Relaxed surfaces of SrCd2As6O18 (R-3m)

Miller indices refer to the conventional cell with roughly a = 8.4 Å, c = 15.2 Å. A slab's termination, or an adsorbate's site, needn't be the most stable one. Unless it was free, the lattice is the bulk crystal's, which may come from another functional.

A (11-23) slab (24 As, 8 Cd, 72 O and 4 Sr atoms), relaxed in r2SCAN+rVV10:
108
Lattice="7.003 0 0 -1.9689 13.6448 0 0 0 27.2486" pbc="T T F"
O -0.086 7.323 7.651
O 3.418 10.086 7.738
O 0.049 1.01 7.784
O 1.846 5.506 7.846
O 1.451 11.901 7.783
O 5.133 2.88 7.879
Sr 4.986 5.884 8.406
O 3.132 7.578 8.368
As 3.003 11.721 8.413
O 4.865 12.075 8.392
As -0.319 2.627 8.526
O 1.531 2.949 8.479
As 1.349 7.182 8.467
Cd 3.457 1.493 8.819
Cd -0.176 10.611 8.814
O 1.345 8.909 9.145
O 3.052 13.437 9.098
O -0.256 4.335 9.16
As 6.86 0.037 9.262
As 1.532 4.587 9.339
As 3.173 9.169 9.263
O 5.008 9.1 9.635
O 1.672 0.016 9.662
O 3.325 4.54 9.734
O 2.859 10.859 9.94
O 6.52 1.75 10.038
O 1.194 6.334 10.019
O 3.579 2.212 10.921
O 5.229 6.744 10.876
O -0.059 11.325 10.943
O 3.139 8.493 10.987
O 4.831 13.028 10.958
O 1.45 3.939 11.055
As 3.241 3.951 11.439
As 4.938 8.473 11.37
As -0.431 13.065 11.416
O -0.276 8.79 11.713
O 1.33 13.382 11.742
O 5.037 4.254 11.754
Cd -0.243 2.707 12.126
Cd 1.465 7.269 12.109
Sr 3.124 11.774 12.124
O 1.41 1.063 12.24
O 4.831 10.097 12.197
O 3.135 5.589 12.276
As 3.212 1.366 12.519
As 4.946 5.931 12.494
As -0.434 10.433 12.535
O 5.01 1.349 12.969
O 2.888 3.074 12.984
O -0.27 5.939 12.953
O 4.588 7.655 12.995
O 1.302 10.434 13.008
O -0.816 12.192 13.014
O -0.057 3.632 14.234
O 4.828 5.39 14.241
O 3.089 0.83 14.28
O 1.542 8.169 14.253
O -0.602 9.885 14.296
O 3.242 12.75 14.264
As 4.887 0.814 14.73
As -0.439 5.391 14.714
As 1.185 9.893 14.755
O 6.689 1.117 15.008
O 2.996 10.235 14.973
Sr 3.007 4.05 15.124
O 1.3 5.727 15.052
Cd 4.665 8.555 15.14
Cd -0.63 13.117 15.122
O 4.8 2.442 15.507
O -0.597 7.034 15.536
O 1.094 11.57 15.494
As 6.561 2.759 15.832
As 2.889 11.873 15.809
As 1.192 7.351 15.878
O 4.68 11.885 16.194
O 1.299 2.796 16.29
O 6.189 4.499 16.305
O 2.991 7.331 16.262
O 2.551 13.612 16.328
O 0.901 9.08 16.372
O 1.58 0.429 17.211
O 4.936 9.49 17.23
O 3.272 4.965 17.309
O 2.805 11.284 17.515
O 6.427 2.164 17.587
O 1.122 6.724 17.613
As 4.598 11.237 17.91
As 1.239 2.142 17.987
As 2.957 6.655 17.986
O 4.785 6.915 18.104
O -0.617 11.489 18.089
O 3.078 2.387 18.151
Cd 4.642 0.687 18.43
Cd -0.696 5.213 18.435
As -0.554 13.197 18.723
As 3.127 4.103 18.836
As 4.781 8.642 18.781
Sr 1.144 9.94 18.842
O 4.599 12.875 18.769
O 1.265 3.749 18.856
O 2.998 8.246 18.881
O 4.285 10.318 19.403
O 0.997 12.945 19.37
O 1.047 1.169 19.465
O 4.679 3.923 19.465
O 2.712 5.738 19.511
O -0.787 8.501 19.598

A (10-14) slab (24 As, 8 Cd, 72 O and 4 Sr atoms), relaxed in r2SCAN+rVV10:
108
Lattice="8.3969 0 0 0 10.9339 0 0 0 29.9856" pbc="T T F"
O 0 5.331 8.142
Cd 0 3.16 8.363
O 2.41 4.525 8.441
O 5.987 4.525 8.441
O 4.198 2.621 9.174
As 1.434 5.818 9.286
As 6.963 5.818 9.286
O 2.42 7.153 9.28
O 5.977 7.153 9.28
O 1.609 2.214 9.375
O 6.788 2.214 9.375
Sr 0 9.01 9.844
As 2.831 3.502 9.899
As 5.565 3.502 9.899
O 0 6.638 10.056
O 0 0.396 10.37
O 2.533 0.001 10.542
O 5.864 0.001 10.542
O 4.198 4.563 10.585
O 1.548 4.704 10.644
O 6.849 4.704 10.644
Cd 4.198 6.908 10.929
As 1.414 1.324 11.048
As 6.983 1.324 11.048
O 2.65 2.581 11.454
O 5.747 2.581 11.454
O 4.198 9.082 11.502
O 0 2.379 11.628
O 1.544 8.846 11.714
O 6.853 8.846 11.714
As 2.795 10.113 12.137
As 5.601 10.113 12.137
Cd 0 4.631 12.37
O 4.198 0.154 12.739
O 1.584 0.509 12.684
O 6.812 0.509 12.684
O 2.63 6.705 12.783
O 5.767 6.705 12.783
O 0 6.963 12.755
Sr 4.198 2.49 13.314
As 1.41 7.993 13.309
As 6.987 7.993 13.309
O 4.198 4.864 13.817
O 2.637 9.274 13.776
O 5.759 9.274 13.776
O 1.611 4.528 13.946
O 6.786 4.528 13.946
O 0 8.997 13.981
Cd 0 0.362 14.44
As 2.808 5.86 14.405
As 5.589 5.86 14.405
O 0 2.664 14.909
O 1.627 7.135 14.892
O 6.77 7.135 14.892
O 2.571 2.395 15.094
O 5.826 2.395 15.094
O 4.198 6.865 15.077
Cd 4.198 9.168 15.546
As 1.391 3.67 15.581
As 7.006 3.67 15.581
O 4.198 0.532 16.004
O 2.587 5.002 16.04
O 5.81 5.002 16.04
O 1.561 0.255 16.209
O 6.836 0.255 16.209
O 0 4.666 16.168
As 2.789 1.536 16.676
As 5.608 1.536 16.676
Sr 0 7.04 16.671
O 4.198 2.567 17.231
O 1.569 2.825 17.203
O 6.828 2.825 17.203
O 0 9.376 17.247
O 2.614 9.021 17.301
O 5.783 9.021 17.301
Cd 4.198 4.898 17.615
As 1.403 10.35 17.849
As 6.994 10.35 17.849
O 2.655 0.683 18.272
O 5.742 0.683 18.272
O 4.198 7.15 18.358
O 0 0.448 18.484
O 1.549 6.949 18.532
O 6.848 6.949 18.532
As 2.785 8.206 18.937
As 5.612 8.206 18.937
Cd 0 2.622 19.056
O 2.65 4.826 19.342
O 5.747 4.826 19.342
O 0 4.966 19.401
O 1.666 9.529 19.444
O 6.731 9.529 19.444
O 4.198 9.133 19.616
O 4.198 2.892 19.93
Sr 4.198 0.52 20.142
As 1.367 6.028 20.086
As 7.03 6.028 20.086
O 2.59 7.315 20.61
O 5.807 7.315 20.61
O 1.779 2.377 20.706
O 6.618 2.377 20.706
As 2.765 3.712 20.7
As 5.632 3.712 20.7
O 0 6.909 20.812
O 1.789 5.005 21.544
O 6.608 5.005 21.544
Cd 4.198 6.369 21.623
O 4.198 4.199 21.844

A (11-20) slab (18 As, 6 Cd, 54 O and 3 Sr atoms), relaxed in r2SCAN+rVV10:
81
Lattice="7.003 0 0 -3.0651 10.4955 0 0 0 27.0065" pbc="T T F"
O 2.489 1.382 6.838
O 1.449 9.114 6.838
O -0.067 5.015 7.334
O 4.005 5.48 7.334
O -0.257 1.818 7.751
O 4.194 8.678 7.751
As 1.369 1.577 7.966
As -1.533 5.248 8.008
As 2.569 8.918 7.966
Sr 1.969 5.248 8.774
O 1.993 2.809 9.212
O 1.945 7.686 9.212
O 1.492 0.482 9.403
O 5.158 4.077 9.359
O -1.22 6.419 9.359
O 2.446 10.013 9.403
Cd 5.386 1.791 9.459
Cd -1.448 8.704 9.459
As 1.855 1.767 10.687
As 2.083 8.728 10.687
O 3.644 1.389 10.84
As -1.533 5.248 10.773
O 0.294 9.106 10.84
O 0.257 4.881 10.863
O 3.681 5.615 10.863
O 0.07 2.116 10.966
O 3.868 8.379 10.966
O 1.779 0.429 11.927
O 2.003 3.165 11.876
O 1.935 7.33 11.876
O 2.159 10.066 11.927
O 5.392 3.883 11.975
O -1.454 6.612 11.975
As 3.502 0 12.093
As 0.216 3.56 12.108
As 3.722 6.936 12.108
Sr 0 0 13.503
O 3.881 1.139 13.503
O -0.069 2.444 13.503
Cd 3.666 3.478 13.503
O 0.55 4.72 13.503
O 3.388 5.775 13.503
Cd 0.272 7.018 13.503
O 4.007 8.052 13.503
O 0.057 9.357 13.503
As 3.502 0 14.914
As 0.216 3.56 14.899
As 3.722 6.936 14.899
O 5.392 3.883 15.032
O -1.454 6.612 15.032
O 1.779 0.429 15.08
O 2.003 3.165 15.13
O 1.935 7.33 15.13
O 2.159 10.066 15.08
O 0.07 2.116 16.04
O 3.868 8.379 16.04
O 0.257 4.881 16.144
O 3.681 5.615 16.144
O 3.644 1.389 16.166
As -1.533 5.248 16.233
O 0.294 9.106 16.166
As 1.855 1.767 16.32
As 2.083 8.728 16.32
Cd 5.386 1.791 17.548
Cd -1.448 8.704 17.548
O 1.492 0.482 17.604
O 5.158 4.077 17.647
O -1.22 6.419 17.647
O 2.446 10.013 17.604
O 1.993 2.809 17.795
O 1.945 7.686 17.795
Sr 1.969 5.248 18.233
As 1.369 1.577 19.04
As -1.533 5.248 18.999
As 2.569 8.918 19.04
O -0.257 1.818 19.255
O 4.194 8.678 19.255
O -0.067 5.015 19.673
O 4.005 5.48 19.673
O 2.489 1.382 20.169
O 1.449 9.114 20.169
